Orthorhombic Ni5SiSeS from first principles

Ni5SiSeS was derived from Ni5SiSe2 (I4/mmm; itself a constructed crystal) by replacing 50% of the Se by S in an ordered pattern.

VASP relaxed the cell in r2SCAN+D3(BJ), with PBE PAW potentials (Si, S, Ni, Se), a 450 eV cutoff, Gaussian smearing of 0.1 eV. A copy was also relaxed with rev-vdW-DF2 (VASP).

Computing times, on virtual CPUs of a shared Intel Xeon server
Method | k-points | One run
r2SCAN+D3(BJ) (VASP) | 6×6×6 | not given
r2SCAN+D3(BJ) (GPAW) | 6×6×6 | 28 min on 8 CPUs
rev-vdW-DF2 (VASP) | 6×6×6 | not given
PBEsol+DMFT (w2dynamics) | 8×8×8 | not given
One run is the wall time to compute the 16-atom cell from scratch, at fixed geometry with those k-points, plus any analysis of its bands, orbitals and charges, which differs between methods. DMFT's k-points and times are for primitive cells, which can have fewer atoms, and one run covers its bands and all the iterations of its loop.

The properties listed below are for a state with no moment on Ni. The formation energy's elemental references include the S8 molecule. The density of states is a broadened average over interpolated bands, and can be 20% or more from the value at the Fermi level itself.

The crystal is orthorhombic (Cmcm). Its primitive cell in fractional coordinates:
a, b, c = 4.966, 4.966, 8.992 Å; α, β, γ = 73.97°, 90°, 90°
Si 0 0.5 0
Si 0.5 0 0
Ni 0 0.0007 0.9986
Ni 0.5 0.4993 0.0014
Ni 0.7509 0.1515 0.1953
Ni 0.2491 0.6533 0.1953
Ni 0.7491 0.3485 0.8047
Ni 0.2509 0.8467 0.8047
Ni 0.7509 0.6533 0.1953
Ni 0.2491 0.1515 0.1953
Ni 0.7491 0.8467 0.8047
Ni 0.2509 0.3485 0.8047
S 0 0.8268 0.3463
S 0.5 0.6732 0.6537
Se 0.5 0.3154 0.3692
Se 0 0.1846 0.6308

Property | Method and value
Formation energy (eV/atom) | r2SCAN+D3(BJ) gives −0.473, rev-vdW-DF2 gives −0.451
Volume per atom (Å³) | r2SCAN+D3(BJ) gives 13.32, rev-vdW-DF2 gives 13.64
Density of states within 0.4 eV of E_F (states/eV per atom) | r2SCAN+D3(BJ) gives 0.54, rev-vdW-DF2 gives 0.58

It has no band gap in r2SCAN+D3(BJ), and the states at the Fermi level are mainly Ni d. Dynamical mean-field theory (PBEsol+DMFT in w2dynamics; U = 8.5 eV and J = 0.93 eV on Ni d; a static U of 3 eV on S p and 3 eV on Se p) describes the paramagnet at 600 K. Such results depend on U and J, and some true Mott insulators stay metals. The paramagnet is a Fermi liquid. It has a mass enhancement of 1.3 and no large unscreened d moment.